Relaxed crystal structures

BeTe (Pm-3n), relaxed in r2SCAN:
{"group": "Pm-3n", "cell": {"a": 6.984}, "sites": [["Be", "6c", 0.25, 0, 0.5], ["Te", "6d", 0.25, 0.5, 0]]}

BeTe (P-3m1), relaxed in r2SCAN:
{"group": "P-3m1", "cell": {"a": 3.966, "c": 7.251}, "sites": [["Be", "2d", "1/3", "2/3", 0.8878], ["Te", "2d", "1/3", "2/3", 0.2354]]}

BeTe (P4/nmm), relaxed in r2SCAN:
{"group": "P4/nmm", "origin": 2, "cell": {"a": 3.921, "c": 6.591}, "sites": [["Be", "2a", 0.75, 0.25, 0], ["Te", "2c", 0.25, 0.25, 0.2308]]}

BeTe (Pnma), relaxed in r2SCAN:
{"group": "Pnma", "cell": {"a": 10.227, "b": 4.005, "c": 10.274}, "sites": [["Be", "4c", 0.0358, 0.25, 0.6214], ["Be", "4c", 0.1154, 0.25, 0.051], ["Te", "4c", 0.4776, 0.25, 0.651], ["Te", "4c", 0.3525, 0.25, 0.0433]]}
